Relaxed surfaces of Zn7Hf3Sr2 (P-3m1)

Miller indices refer to the conventional cell with roughly a = 4.3 Å, c = 33.5 Å. A slab's termination, or an adsorbate's site, needn't be the most stable one. Unless it was free, the lattice is the bulk crystal's, which may come from another functional.

A (0001) slab (6 Hf, 4 Sr and 14 Zn atoms, net moment 0.2 μB), relaxed in r2SCAN+rVV10 with the first 18 atoms held:
24
Lattice="4.2784 0 0 -2.1392 3.7052 0 0 0 45.4906" pbc="T T F"
Sr 0 0 14.882
Zn 2.139 1.235 17.154
Zn 0 2.47 17.186
Hf 0 0 18.499
Zn 2.139 1.235 20.014
Zn 0 2.47 20.169
Hf 0 0 21.652
Zn 0 2.47 23.083
Zn 2.139 1.235 23.331
Hf 0 0 24.767
Zn 2.139 1.235 26.188
Zn 0 2.47 26.485
Hf 0 0 27.905
Zn 0 2.47 29.341
Zn 2.139 1.235 29.589
Hf 0 0 31.02
Zn 2.139 1.235 32.503
Zn 0 2.47 32.658
Sr 0 2.47 7.671
Sr 2.139 1.235 11.189
Hf 0 0 34.17
Zn 2.139 1.235 35.49
Zn 0 2.47 35.527
Sr 0 0 37.766

A (11-20) slab (30 Hf, 20 Sr and 70 Zn atoms, net moment 6.4 μB), relaxed in r2SCAN+rVV10:
120
Lattice="7.4104 0 0 0 33.7289 0 0 0 23.9568" pbc="T T F"
Sr 7.328 10.869 7.31
Sr 0.082 22.86 7.31
Zn 2.415 0.008 7.504
Zn 2.411 8.635 7.495
Zn 4.908 8.596 7.489
Zn 2.502 25.133 7.489
Zn 5 25.094 7.495
Zn 4.995 33.721 7.504
Zn 2.414 3.043 7.551
Zn 4.966 3.034 7.551
Zn 2.402 5.93 7.556
Zn 4.957 5.911 7.553
Zn 2.453 27.818 7.553
Zn 5.009 27.799 7.556
Zn 2.444 30.695 7.551
Zn 4.997 30.686 7.551
Sr 2.417 15.042 7.734
Sr 4.993 18.687 7.734
Hf 7.403 1.494 7.773
Hf 7.391 4.47 7.797
Hf 7.377 7.407 7.766
Hf 0.034 26.322 7.766
Hf 0.02 29.259 7.797
Hf 0.008 32.235 7.773
Sr 3.625 11.154 9.614
Sr 3.785 22.575 9.614
Hf 3.697 1.495 9.659
Hf 3.685 4.503 9.746
Hf 3.726 29.226 9.746
Hf 3.714 32.234 9.659
Hf 3.667 7.574 9.797
Zn 1.194 8.894 9.791
Zn 6.13 8.909 9.785
Sr 6.157 14.943 9.809
Sr 1.253 18.786 9.809
Zn 1.28 24.82 9.785
Zn 6.216 24.835 9.791
Hf 3.743 26.155 9.797
Zn 6.156 0.005 9.862
Zn 1.241 2.981 9.87
Zn 6.139 2.967 9.869
Zn 1.225 6.004 9.868
Zn 6.127 6.009 9.867
Zn 1.283 27.72 9.867
Zn 6.185 27.725 9.868
Zn 6.169 30.748 9.87
Zn 1.271 30.762 9.869
Zn 1.254 33.724 9.862
Zn 2.505 0.02 11.978
Hf 7.401 1.507 11.978
Zn 2.488 2.983 11.978
Zn 4.891 2.999 11.978
Hf 7.385 4.518 11.978
Zn 2.456 6.041 11.978
Zn 4.894 6.027 11.978
Hf 7.37 7.592 11.978
Zn 2.429 8.967 11.978
Zn 4.894 8.959 11.978
Sr 7.346 11.222 11.978
Sr 2.463 14.999 11.978
Sr 4.947 18.73 11.978
Sr 0.065 22.507 11.978
Zn 2.516 24.77 11.978
Zn 4.981 24.762 11.978
Hf 0.04 26.137 11.978
Zn 2.517 27.702 11.978
Zn 4.954 27.688 11.978
Hf 0.025 29.21 11.978
Zn 2.52 30.73 11.978
Zn 4.923 30.746 11.978
Hf 0.009 32.222 11.978
Zn 4.905 33.709 11.978
Zn 6.156 0.005 14.095
Zn 1.241 2.981 14.087
Zn 6.139 2.967 14.088
Zn 1.225 6.004 14.089
Zn 6.127 6.009 14.09
Sr 6.157 14.943 14.148
Sr 1.253 18.786 14.148
Zn 1.283 27.72 14.09
Zn 6.185 27.725 14.089
Zn 6.169 30.748 14.087
Zn 1.271 30.762 14.088
Zn 1.254 33.724 14.095
Hf 3.685 4.503 14.211
Hf 3.667 7.574 14.159
Zn 1.194 8.894 14.166
Zn 6.13 8.909 14.172
Zn 1.28 24.82 14.172
Zn 6.216 24.835 14.166
Hf 3.743 26.155 14.159
Hf 3.726 29.226 14.211
Hf 3.697 1.495 14.298
Sr 3.625 11.154 14.343
Sr 3.785 22.575 14.343
Hf 3.714 32.234 14.298
Hf 7.403 1.494 16.183
Hf 7.391 4.47 16.16
Hf 7.377 7.407 16.191
Sr 2.417 15.042 16.223
Sr 4.993 18.687 16.223
Hf 0.034 26.322 16.191
Hf 0.02 29.259 16.16
Hf 0.008 32.235 16.183
Zn 2.414 3.043 16.406
Zn 4.966 3.034 16.406
Zn 2.402 5.93 16.401
Zn 4.957 5.911 16.403
Zn 2.453 27.818 16.403
Zn 5.009 27.799 16.401
Zn 2.444 30.695 16.406
Zn 4.997 30.686 16.406
Zn 2.415 0.008 16.452
Zn 2.411 8.635 16.462
Zn 4.908 8.596 16.468
Zn 2.502 25.133 16.468
Zn 5 25.094 16.462
Zn 4.995 33.721 16.452
Sr 7.328 10.869 16.647
Sr 0.082 22.86 16.647

A (01-11) slab (18 Hf, 12 Sr and 42 Zn atoms, net moment 0.8 μB), relaxed in r2SCAN+rVV10:
72
Lattice="4.2784 0 0 -2.1392 33.9318 0 0 0 27.2198" pbc="T T F"
Zn 0 8.622 7.432
Zn 0 6.007 7.865
Zn 0 3.195 8.216
Sr 2.139 11.171 8.369
Zn 0 0.185 8.556
Hf 2.139 7.712 8.898
Zn 2.139 31.115 8.946
Hf 2.139 4.77 9.316
Zn 2.139 28.294 9.29
Zn 2.139 25.645 9.492
Hf 2.139 1.81 9.639
Sr 0 15.189 9.621
Zn 0 9.244 10.008
Hf 0 32.8 10.004
Zn 0 6.451 10.426
Sr 2.139 18.995 10.412
Hf 0 29.847 10.39
Hf 0 26.883 10.709
Zn 0 3.439 10.8
Sr 0 23.338 10.96
Zn 0 0.514 11.15
Zn 2.139 9.448 11.247
Zn 2.139 31.489 11.513
Zn 2.139 6.65 11.636
Zn 2.139 28.485 11.875
Zn 2.139 3.647 12.011
Zn 2.139 25.649 12.141
Sr 0 11.869 12.254
Zn 2.139 0.652 12.37
Hf 0 8.362 12.703
Zn 0 31.603 12.737
Hf 0 5.301 13.062
Zn 0 28.606 13.092
Sr 2.139 15.753 13.238
Hf 0 2.305 13.433
Zn 0 25.743 13.392
Zn 2.139 9.807 13.828
Hf 2.139 33.245 13.787
Sr 0 19.797 13.981
Zn 2.139 6.944 14.127
Hf 2.139 30.249 14.158
Zn 2.139 3.948 14.483
Hf 2.139 27.188 14.517
Zn 2.139 0.967 14.85
Sr 2.139 23.681 14.965
Zn 0 9.901 15.079
Zn 0 31.903 15.209
Zn 0 7.065 15.345
Zn 0 28.9 15.584
Zn 0 4.061 15.707
Zn 0 26.103 15.973
Zn 0 1.104 16.07
Sr 2.139 12.212 16.259
Zn 2.139 32.111 16.42
Hf 2.139 8.668 16.511
Hf 2.139 5.703 16.83
Sr 0 16.555 16.808
Zn 2.139 29.099 16.793
Hf 2.139 2.75 17.216
Zn 2.139 26.306 17.212
Sr 2.139 20.362 17.599
Hf 0 33.74 17.581
Zn 0 9.905 17.727
Zn 0 7.256 17.93
Hf 0 30.781 17.904
Zn 0 4.436 18.274
Hf 0 27.838 18.322
Zn 0 1.433 18.664
Sr 0 24.379 18.851
Zn 2.139 32.355 19.003
Zn 2.139 29.543 19.355
Zn 2.139 26.928 19.788

A (11-23) slab (30 Hf, 20 Sr and 70 Zn atoms, net moment 5 μB), relaxed in r2SCAN+rVV10 with the first 52 atoms held:
120
Lattice="7.4104 0 0 3.7052 34.334 0 0 0 28.088" pbc="T T F"
Sr 7.41 21.082 11.903
Zn 8.645 32.589 11.915
Sr 3.705 10.053 11.982
Zn 6.175 32.881 11.97
Hf 3.705 34.276 12.236
Zn 4.94 23.314 12.328
Zn 9.881 23.346 12.334
Zn 2.47 1.353 12.504
Zn 4.94 1.596 12.551
Hf 7.41 24.636 12.579
Sr 6.175 13.627 12.662
Hf 7.41 3.002 12.818
Zn 4.94 26.124 12.862
Zn 9.881 26.277 12.891
Zn 4.94 4.459 13.095
Zn 2.47 4.612 13.124
Hf 7.41 27.733 13.168
Sr 8.645 17.108 13.324
Hf 7.41 6.099 13.407
Zn 9.881 29.139 13.436
Zn 4.94 29.383 13.482
Zn 2.47 7.421 13.659
Zn 4.94 7.39 13.653
Hf 7.41 30.793 13.751
Sr 3.705 20.682 14.004
Zn 4.94 32.189 14.016
Sr 7.41 9.653 14.084
Zn 9.881 32.481 14.072
Hf 7.41 33.876 14.337
Zn 6.175 22.946 14.435
Zn 8.645 22.915 14.429
Zn 6.175 0.953 14.606
Zn 1.235 1.196 14.652
Hf 3.705 24.236 14.681
Sr 2.47 13.227 14.764
Hf 3.705 2.602 14.92
Zn 8.645 25.724 14.964
Zn 6.175 25.877 14.993
Zn 1.235 4.059 15.197
Zn 6.175 4.212 15.226
Hf 3.705 27.333 15.27
Sr 4.94 16.708 15.426
Hf 3.705 5.699 15.509
Zn 6.175 28.739 15.537
Zn 8.645 28.983 15.584
Zn 1.235 6.99 15.754
Zn 6.175 7.021 15.76
Hf 3.705 30.393 15.852
Sr 7.41 20.282 16.106
Zn 8.645 31.789 16.118
Sr 3.705 9.253 16.185
Zn 6.175 32.081 16.173
Sr 7.467 22.548 7.332
Zn 4.966 24.61 7.981
Zn 9.886 24.634 7.989
Hf 7.414 25.748 8.487
Zn 4.987 27.241 8.607
Zn 9.853 27.242 8.605
Sr 8.573 18.151 9.143
Hf 7.435 28.631 9.105
Zn 4.975 30.063 9.171
Zn 9.836 30.141 9.187
Sr 3.747 21.745 9.549
Hf 7.364 31.62 9.652
Zn 9.837 33.164 9.749
Zn 4.986 33.259 9.753
Hf 3.749 0.323 10.22
Zn 6.183 23.877 10.178
Zn 8.66 23.863 10.171
Zn 1.277 1.887 10.362
Zn 6.15 1.907 10.362
Hf 3.717 25.167 10.474
Sr 2.386 14.16 10.594
Hf 3.686 3.357 10.802
Zn 8.655 26.627 10.818
Zn 6.158 26.733 10.832
Zn 1.274 4.861 10.907
Zn 6.133 4.864 10.905
Hf 3.683 28.216 11.036
Sr 4.891 17.557 11.21
Hf 3.722 6.34 11.346
Zn 1.262 7.582 11.385
Zn 6.173 7.605 11.394
Zn 6.172 29.631 11.403
Zn 8.668 29.809 11.427
Hf 3.753 31.253 11.547
Hf 3.657 33.416 16.541
Zn 2.448 0.526 16.661
Zn 4.944 0.704 16.686
Zn 4.943 22.73 16.694
Zn 9.854 22.754 16.703
Hf 7.393 23.996 16.742
Sr 6.225 12.778 16.878
Hf 7.433 2.12 17.052
Zn 4.983 25.471 17.183
Zn 9.841 25.474 17.181
Zn 4.958 3.603 17.256
Zn 2.46 3.709 17.27
Hf 7.43 26.979 17.286
Sr 8.73 16.176 17.494
Hf 7.398 5.168 17.614
Zn 4.966 28.428 17.726
Zn 9.839 28.448 17.726
Zn 2.456 6.473 17.917
Zn 4.932 6.458 17.91
Hf 7.366 30.012 17.868
Zn 9.835 31.411 18.335
Zn 4.984 31.506 18.339
Hf 7.457 33.049 18.436
Sr 7.368 8.591 18.539
Zn 1.279 0.194 18.901
Zn 6.141 0.273 18.917
Sr 2.542 12.184 18.945
Hf 3.681 1.704 18.983
Zn 1.263 3.094 19.483
Zn 6.129 3.094 19.481
Hf 3.701 4.587 19.601
Zn 1.23 5.702 20.099
Zn 6.15 5.726 20.107
Sr 3.649 7.788 20.756

A (11-22) slab (30 Hf, 20 Sr and 70 Zn atoms, net moment 4.6 μB), relaxed in r2SCAN+rVV10 with the first 46 atoms held:
120
Lattice="7.4104 0 0 0 33.9992 0 0 0 26.7716" pbc="T T F"
Hf 3.705 0.749 11.461
Sr 4.94 17.95 11.487
Zn 6.175 2.173 11.642
Zn 1.235 2.419 11.673
Hf 3.705 3.839 11.853
Sr 0 21.559 11.944
Zn 1.235 5.31 12.04
Zn 6.175 5.465 12.059
Hf 3.705 6.967 12.25
Zn 2.47 23.845 12.234
Zn 4.94 23.813 12.23
Zn 1.235 8.27 12.415
Zn 6.175 8.302 12.419
Hf 0 25.148 12.4
Zn 4.94 26.65 12.59
Zn 2.47 26.805 12.61
Sr 3.705 10.556 12.705
Hf 0 28.275 12.796
Zn 2.47 29.695 12.976
Zn 4.94 29.941 13.008
Sr 6.175 14.165 13.163
Hf 0 31.366 13.188
Zn 4.94 32.775 13.367
Zn 2.47 33.07 13.404
Hf 0 0.48 13.583
Sr 1.235 17.68 13.609
Zn 2.47 1.904 13.764
Zn 4.94 2.15 13.795
Hf 0 3.57 13.975
Sr 3.705 21.29 14.067
Zn 4.94 5.041 14.162
Zn 2.47 5.195 14.181
Hf 0 6.698 14.372
Zn 1.235 23.544 14.353
Zn 6.175 23.576 14.357
Zn 2.47 8.032 14.541
Zn 4.94 8.001 14.537
Hf 3.705 24.879 14.522
Zn 1.235 26.381 14.712
Zn 6.175 26.536 14.732
Sr 0 10.287 14.827
Hf 3.705 28.006 14.919
Zn 6.175 29.426 15.099
Zn 1.235 29.672 15.13
Sr 2.47 13.896 15.285
Hf 3.705 31.096 15.311
Sr 0.061 22.723 7.308
Zn 4.966 24.825 7.816
Zn 2.474 24.859 7.821
Hf 0.001 26.003 8.247
Zn 2.439 27.501 8.274
Zn 4.987 27.502 8.273
Hf 0.022 28.922 8.691
Zn 2.432 30.421 8.678
Zn 4.983 30.374 8.67
Sr 6.044 14.768 8.976
Hf 7.386 31.947 9.077
Zn 2.427 33.507 9.064
Zn 4.994 33.556 9.064
Sr 1.235 18.3 9.323
Hf 0.033 0.997 9.442
Zn 2.443 2.575 9.469
Zn 4.977 2.576 9.473
Sr 3.735 22.052 9.586
Hf 7.393 4.05 9.814
Zn 2.433 5.546 9.817
Zn 4.978 5.538 9.821
Zn 1.249 24.229 10.046
Zn 4.965 8.242 10.101
Zn 2.465 8.284 10.117
Zn 6.182 24.235 10.051
Hf 0.019 7.038 10.172
Sr 7.372 10.575 10.208
Hf 3.718 25.545 10.266
Zn 1.246 27.031 10.52
Zn 6.159 27.127 10.527
Hf 3.688 28.626 10.636
Zn 6.172 30.072 10.922
Zn 1.259 30.233 10.935
Hf 3.742 31.689 10.96
Sr 2.348 14.472 11.07
Zn 1.254 33.109 11.3
Zn 6.176 33.298 11.323
Zn 1.235 32.547 15.449
Zn 6.156 32.736 15.472
Sr 5.063 17.374 15.702
Hf 3.668 0.156 15.812
Zn 6.151 1.613 15.836
Zn 1.239 1.773 15.85
Hf 3.722 3.22 16.136
Zn 1.252 4.719 16.244
Zn 6.165 4.814 16.252
Hf 3.692 6.3 16.505
Sr 0.038 21.271 16.564
Hf 7.392 24.808 16.6
Zn 1.229 7.611 16.721
Zn 6.161 7.617 16.725
Zn 2.445 23.603 16.671
Zn 4.945 23.561 16.654
Zn 2.432 26.308 16.951
Zn 4.978 26.3 16.954
Hf 0.017 27.795 16.957
Sr 3.675 9.794 17.185
Zn 2.433 29.269 17.299
Zn 4.967 29.271 17.303
Hf 7.377 30.849 17.33
Sr 6.175 13.545 17.449
Zn 2.416 32.289 17.708
Zn 4.983 32.338 17.707
Hf 0.024 33.898 17.695
Sr 1.367 17.078 17.796
Zn 4.978 1.424 18.093
Zn 2.427 1.471 18.101
Hf 7.389 2.924 18.081
Zn 2.423 4.344 18.499
Zn 4.971 4.345 18.497
Hf 7.409 5.843 18.524
Zn 2.445 7.021 18.956
Zn 4.936 6.986 18.951
Sr 7.35 9.122 19.464

A (11-21) slab (30 Hf, 20 Sr and 70 Zn atoms, net moment 5.9 μB), relaxed in r2SCAN+rVV10 with the first 44 atoms held:
120
Lattice="7.4104 0 0 3.7052 33.7967 0 0 0 25.8442" pbc="T T F"
Zn 8.645 33.378 11.005
Zn 6.175 33.674 11.024
Hf 7.41 1.295 11.114
Zn 2.47 2.728 11.205
Zn 4.94 2.976 11.22
Hf 7.41 4.404 11.311
Zn 4.94 5.884 11.405
Zn 2.47 6.039 11.415
Hf 7.41 7.55 11.511
Zn 2.47 8.893 11.596
Zn 4.94 8.861 11.594
Sr 7.41 11.161 11.74
Sr 2.47 14.792 11.97
Sr 4.94 18.328 12.194
Sr 7.41 21.959 12.424
Zn 4.94 24.227 12.568
Zn 9.881 24.259 12.57
Hf 7.41 25.569 12.653
Zn 4.94 27.081 12.749
Zn 9.881 27.236 12.759
Hf 7.41 28.716 12.853
Zn 9.881 30.144 12.944
Zn 4.94 30.392 12.959
Hf 7.41 31.824 13.05
Zn 4.94 33.242 13.14
Hf 3.705 1.16 13.249
Zn 9.881 33.539 13.159
Zn 6.175 2.593 13.34
Zn 1.235 2.84 13.355
Hf 3.705 4.269 13.446
Zn 1.235 5.748 13.54
Zn 6.175 5.903 13.55
Hf 3.705 7.415 13.645
Zn 1.235 8.726 13.729
Zn 6.175 8.758 13.731
Sr 3.705 11.025 13.874
Sr 6.175 14.656 14.105
Sr 8.645 18.193 14.329
Sr 3.705 21.824 14.559
Zn 6.175 24.123 14.705
Zn 8.645 24.091 14.703
Hf 3.705 25.434 14.788
Zn 8.645 26.945 14.884
Zn 6.175 27.101 14.894
Sr 7.456 22.756 7.711
Sr 2.321 15.266 7.801
Sr 5.053 18.68 7.953
Zn 4.959 24.965 8.101
Zn 9.874 24.975 8.113
Zn 9.85 27.645 8.386
Zn 4.993 27.665 8.384
Hf 7.411 26.154 8.457
Zn 4.982 30.521 8.588
Zn 9.838 30.605 8.594
Hf 7.44 29.098 8.721
Zn 9.837 33.7 8.78
Zn 4.988 33.783 8.771
Hf 7.368 32.141 8.867
Zn 1.278 3.001 9.012
Zn 6.152 2.997 9.009
Hf 3.747 1.422 9.074
Zn 1.276 5.971 9.178
Zn 6.141 5.983 9.174
Hf 3.694 4.49 9.258
Zn 1.258 8.685 9.285
Zn 6.168 8.745 9.303
Sr 3.657 11.028 9.272
Hf 3.724 7.494 9.438
Sr 6.083 14.959 9.859
Sr 3.75 22.305 10.021
Sr 8.689 18.615 10.052
Zn 6.182 24.513 10.368
Zn 8.657 24.483 10.363
Hf 3.718 25.83 10.491
Zn 8.658 27.329 10.659
Zn 6.158 27.427 10.66
Hf 3.683 28.93 10.67
Hf 3.754 32.014 10.774
Zn 6.171 30.393 10.862
Zn 8.67 30.566 10.864
Hf 3.677 28.6 15.048
Zn 6.17 30.089 15.039
Zn 8.665 30.266 15.055
Zn 8.664 33.134 15.232
Zn 6.169 33.33 15.241
Hf 3.748 31.686 15.325
Zn 2.452 2.44 15.423
Zn 4.95 2.604 15.429
Hf 7.378 0.982 15.473
Hf 7.434 4.054 15.631
Zn 2.461 5.649 15.641
Zn 4.959 5.558 15.638
Hf 7.398 7.149 15.799
Zn 2.455 8.477 15.936
Zn 4.934 8.469 15.933
Sr 7.377 10.681 16.258
Sr 2.491 14.428 16.264
Sr 4.971 18.084 16.427
Hf 7.395 25.5 16.869
Sr 7.44 21.999 17.039
Zn 4.948 24.268 17.005
Zn 9.854 24.281 17.005
Hf 7.443 28.508 17
Zn 4.991 27.017 17.134
Zn 9.845 26.988 17.132
Hf 7.375 31.581 17.215
Zn 4.988 29.933 17.303
Zn 9.835 30.006 17.307
Hf 3.748 0.85 17.382
Zn 9.83 33.07 17.526
Zn 5.001 33.165 17.531
Hf 3.686 3.88 17.586
Zn 1.282 2.368 17.69
Zn 6.141 2.428 17.698
Hf 3.709 6.819 17.845
Zn 1.269 5.325 17.912
Zn 6.132 5.321 17.914
Zn 1.237 7.985 18.196
Zn 6.156 8.026 18.197
Sr 3.642 10.151 18.572

A (11-24) slab (30 Hf, 20 Sr and 70 Zn atoms, net moment 4.8 μB), relaxed in r2SCAN+rVV10 with the first 64 atoms held:
120
Lattice="7.4104 0 0 0 34.7974 0 0 0 29.3274" pbc="T T F"
Zn 4.94 3.873 12.033
Zn 2.47 4.024 12.071
Sr 6.175 13.051 12.155
Hf 3.705 30.646 12.204
Hf 0 5.492 12.444
Zn 4.94 22.741 12.406
Zn 2.47 22.772 12.414
Zn 1.235 32.023 12.554
Zn 6.175 32.311 12.627
Hf 0 24.045 12.737
Zn 2.47 6.796 12.775
Zn 4.94 6.765 12.767
Sr 1.235 16.486 13.026
Hf 3.705 33.688 12.976
Zn 4.94 25.513 13.109
Zn 2.47 25.664 13.147
Zn 6.175 0.283 13.329
Sr 0 8.999 13.333
Zn 1.235 0.523 13.39
Hf 0 27.101 13.512
Hf 3.705 1.91 13.742
Sr 3.705 20.012 13.921
Zn 2.47 28.488 13.864
Zn 4.94 28.729 13.925
Zn 1.235 3.347 14.107
Zn 6.175 3.498 14.145
Sr 2.47 12.525 14.228
Hf 0 30.12 14.278
Hf 3.705 4.966 14.517
Zn 1.235 22.215 14.479
Zn 6.175 22.246 14.487
Zn 4.94 31.497 14.627
Zn 2.47 31.785 14.7
Zn 1.235 6.239 14.84
Zn 6.175 6.27 14.848
Hf 3.705 23.519 14.81
Hf 0 33.162 15.05
Sr 4.94 15.96 15.099
Zn 1.235 24.987 15.183
Zn 6.175 25.138 15.221
Sr 3.705 8.473 15.407
Zn 2.47 34.554 15.403
Zn 4.94 -0.003 15.464
Hf 3.705 26.575 15.585
Hf 0 1.384 15.816
Zn 6.175 27.962 15.937
Sr 0 19.486 15.994
Zn 1.235 28.202 15.998
Zn 4.94 2.821 16.18
Zn 2.47 2.972 16.218
Sr 6.175 11.999 16.302
Hf 3.705 29.594 16.351
Hf 0 4.44 16.591
Zn 2.47 21.72 16.561
Zn 4.94 21.689 16.553
Zn 1.235 30.971 16.701
Zn 6.175 31.259 16.774
Zn 2.47 5.744 16.922
Zn 4.94 5.713 16.914
Hf 0 22.993 16.884
Hf 3.705 32.636 17.123
Sr 1.235 15.434 17.173
Zn 4.94 24.461 17.256
Zn 2.47 24.612 17.294
Sr 7.368 22.505 7.222
Zn 2.444 24.34 8.14
Zn 4.93 24.387 8.122
Hf 7.395 25.443 8.725
Zn 2.435 26.897 8.914
Zn 4.979 26.942 8.925
Sr 3.741 21.449 9.505
Hf 0.021 28.268 9.503
Zn 4.969 29.724 9.695
Zn 2.43 29.77 9.702
Hf 7.377 31.186 10.24
Zn 1.236 23.433 10.264
Zn 6.17 23.479 10.29
Zn 4.973 32.717 10.444
Zn 2.429 32.735 10.458
Hf 3.705 24.715 10.663
Sr 4.939 17.136 10.978
Hf 0.019 34.195 10.986
Zn 1.237 26.16 11.101
Zn 6.148 26.257 11.12
Zn 2.44 0.915 11.221
Zn 4.988 1.012 11.249
Hf 3.673 27.707 11.403
Sr 0.029 20.634 11.703
Hf 0.002 2.438 11.763
Zn 6.159 29.096 11.862
Zn 1.238 29.258 11.901
Zn 6.174 34.025 17.428
Zn 1.252 34.188 17.467
Sr 7.386 7.854 17.593
Hf 7.409 26.047 17.564
Hf 3.733 0.783 17.922
Zn 2.422 27.476 18.079
Zn 4.971 27.566 18.106
Zn 1.258 2.239 18.211
Zn 6.172 2.341 18.233
Hf 7.39 29.088 18.342
Sr 2.458 11.437 18.384
Hf 3.696 3.778 18.666
Zn 2.437 30.562 18.882
Zn 4.982 30.551 18.87
Zn 1.23 5.032 19.04
Zn 6.161 5.044 19.05
Hf 0.035 32.098 19.087
Sr 5.069 14.727 19.175
Zn 4.986 33.533 19.627
Zn 2.445 33.56 19.632
Hf 7.401 0.232 19.826
Sr 3.672 7.103 19.823
Zn 2.437 1.587 20.404
Zn 4.98 1.589 20.407
Sr 6.166 10.66 20.428
Hf 0.006 3.064 20.616
Zn 4.941 4.138 21.182
Zn 2.448 4.18 21.194
Sr 7.341 6.162 21.997

A (11-21) slab (30 Hf, 20 Sr and 70 Zn atoms, net moment 7.1 μB), relaxed in r2SCAN+rVV10 with the first 44 atoms held:
120
Lattice="7.4104 0 0 3.7052 33.7967 0 0 0 25.8503" pbc="T T F"
Zn 6.175 2.593 10.98
Zn 1.235 2.84 10.996
Hf 3.705 4.269 11.087
Zn 1.235 5.748 11.181
Zn 6.175 5.903 11.19
Hf 3.705 7.415 11.286
Zn 1.235 8.726 11.369
Zn 6.175 8.758 11.371
Sr 3.705 11.025 11.515
Sr 6.175 14.656 11.746
Sr 8.645 18.193 11.97
Sr 3.705 21.824 12.2
Zn 6.175 24.123 12.346
Zn 8.645 24.091 12.344
Hf 3.705 25.434 12.429
Zn 8.645 26.945 12.525
Zn 6.175 27.101 12.535
Hf 3.705 28.58 12.629
Zn 6.175 30.009 12.719
Zn 8.645 30.256 12.735
Hf 3.705 31.689 12.826
Zn 8.645 33.107 12.916
Zn 6.175 33.403 12.935
Hf 7.41 1.024 13.024
Zn 2.47 2.457 13.115
Zn 4.94 2.705 13.131
Hf 7.41 4.133 13.222
Zn 4.94 5.613 13.315
Zn 2.47 5.768 13.325
Hf 7.41 7.279 13.421
Zn 2.47 8.622 13.506
Zn 4.94 8.59 13.504
Sr 7.41 10.89 13.65
Sr 2.47 14.521 13.88
Sr 4.94 18.057 14.105
Sr 7.41 21.688 14.335
Zn 4.94 23.956 14.479
Zn 9.881 23.988 14.481
Hf 7.41 25.299 14.564
Zn 4.94 26.81 14.66
Zn 9.881 26.965 14.67
Hf 7.41 28.445 14.764
Zn 9.881 29.873 14.854
Zn 4.94 30.121 14.87
Sr 3.759 22.632 7.5
Sr 8.678 18.69 7.809
Zn 8.668 24.841 7.882
Zn 6.176 24.87 7.887
Hf 3.707 26.031 8.226
Zn 6.142 27.538 8.157
Zn 8.695 27.535 8.159
Zn 8.686 30.418 8.375
Zn 6.133 30.476 8.382
Hf 3.727 28.972 8.503
Zn 6.122 33.495 8.541
Zn 8.702 33.595 8.547
Hf 3.67 32.005 8.676
Zn 2.436 2.934 8.764
Zn 4.981 2.885 8.777
Hf 7.454 1.279 8.86
Zn 2.425 5.849 8.946
Hf 7.386 4.363 9.035
Zn 4.974 5.845 8.951
Sr 7.368 10.852 9.035
Zn 2.459 8.599 9.073
Zn 4.957 8.567 9.069
Hf 7.423 7.361 9.213
Sr 2.442 14.801 9.613
Sr 4.949 18.452 9.827
Sr 7.447 22.18 9.805
Zn 4.952 24.355 10.135
Zn 9.888 24.383 10.142
Hf 7.423 25.698 10.272
Zn 4.953 27.194 10.434
Zn 9.863 27.284 10.435
Hf 7.392 28.794 10.444
Zn 9.874 30.26 10.647
Zn 4.965 30.424 10.649
Hf 7.448 31.876 10.584
Hf 3.664 1.177 10.756
Zn 4.952 33.308 10.828
Zn 9.867 33.511 10.838
Zn 4.954 32.999 15.012
Zn 9.869 33.202 15.022
Hf 7.452 31.537 15.094
Zn 6.15 2.289 15.202
Zn 1.242 2.453 15.203
Hf 3.667 0.837 15.267
Hf 3.723 3.919 15.406
Zn 1.253 5.429 15.416
Zn 6.163 5.519 15.416
Hf 3.693 7.015 15.578
Zn 1.228 8.33 15.708
Zn 6.164 8.358 15.715
Sr 3.668 10.533 16.045
Sr 6.167 14.261 16.024
Sr 8.674 17.912 16.237
Hf 3.693 25.352 16.637
Sr 3.748 21.861 16.815
Zn 6.159 24.147 16.782
Zn 8.656 24.115 16.777
Hf 3.729 28.35 16.815
Zn 6.142 26.868 16.899
Zn 8.691 26.864 16.905
Hf 3.662 31.435 16.991
Zn 6.134 29.829 17.073
Zn 8.68 29.78 17.086
Hf 7.446 0.708 17.174
Hf 7.389 3.742 17.347
Zn 6.119 32.916 17.303
Zn 8.699 33.015 17.309
Zn 4.983 2.237 17.468
Zn 2.43 2.296 17.475
Hf 7.409 6.683 17.624
Zn 2.421 5.178 17.692
Zn 4.973 5.176 17.693
Zn 4.94 7.844 17.963
Zn 2.447 7.873 17.969
Sr 2.438 14.023 18.041
Sr 7.356 10.082 18.35
